Relaxed crystal structures

Zr4Ni2O (Fd-3m), relaxed in r2SCAN:
{"group": "Fd-3m", "origin": 2, "cell": {"a": 12.195}, "sites": [["Zr", "48f", 0.3098, 0.125, 0.125], ["Zr", "16d", 0.5, 0.5, 0.5], ["Ni", "32e", 0.281, 0.281, 0.281], ["O", "16c", 0, 0, 0]]}

ScZr3O3 (Pm-3m), relaxed in r2SCAN:
{"group": "Pm-3m", "cell": {"a": 4.533}, "sites": [["Zr", "3c", 0, 0.5, 0.5], ["O", "3d", 0.5, 0, 0], ["Sc", "1a", 0, 0, 0]]}

ScZr3O4 (Pm-3m), relaxed in r2SCAN:
{"group": "Pm-3m", "cell": {"a": 4.545}, "sites": [["Zr", "3c", 0, 0.5, 0.5], ["O", "3d", 0.5, 0, 0], ["Sc", "1a", 0, 0, 0], ["O", "1b", 0.5, 0.5, 0.5]]}

ScZr5O6 (P-6), relaxed in r2SCAN:
{"group": "P-6", "cell": {"a": 5.311, "c": 6.246}, "sites": [["Sc", "1c", "1/3", "2/3", 0], ["Zr", "1d", "1/3", "2/3", 0.5], ["Zr", "1e", "2/3", "1/3", 0], ["Zr", "1f", "2/3", "1/3", 0.5], ["Zr", "2g", 0, 0, 0.2482], ["O", "6l", 0.4038, 0.9994, 0.2482]]}

ScZr5O6 (P-62m), relaxed in r2SCAN:
{"group": "P-62m", "cell": {"a": 5.302, "c": 6.312}, "sites": [["Sc", "1a", 0, 0, 0], ["Zr", "1b", 0, 0, 0.5], ["Zr", "4h", "1/3", "2/3", 0.2492], ["O", "3f", 0.4002, 0, 0], ["O", "3g", 0.4011, 0, 0.5]]}

ScZr8O9 (P-6), relaxed in r2SCAN:
{"group": "P-6", "cell": {"a": 5.314, "c": 9.396}, "sites": [["Sc", "1c", "1/3", "2/3", 0], ["Zr", "2h", "1/3", "2/3", 0.3309], ["Zr", "1e", "2/3", "1/3", 0], ["Zr", "2i", "2/3", "1/3", 0.3317], ["Zr", "2g", 0, 0, 0.1647], ["Zr", "1b", 0, 0, 0.5], ["O", "6l", 0.4038, 0.9993, 0.1646], ["O", "3k", 0.4033, -0.0002, 0.5]]}
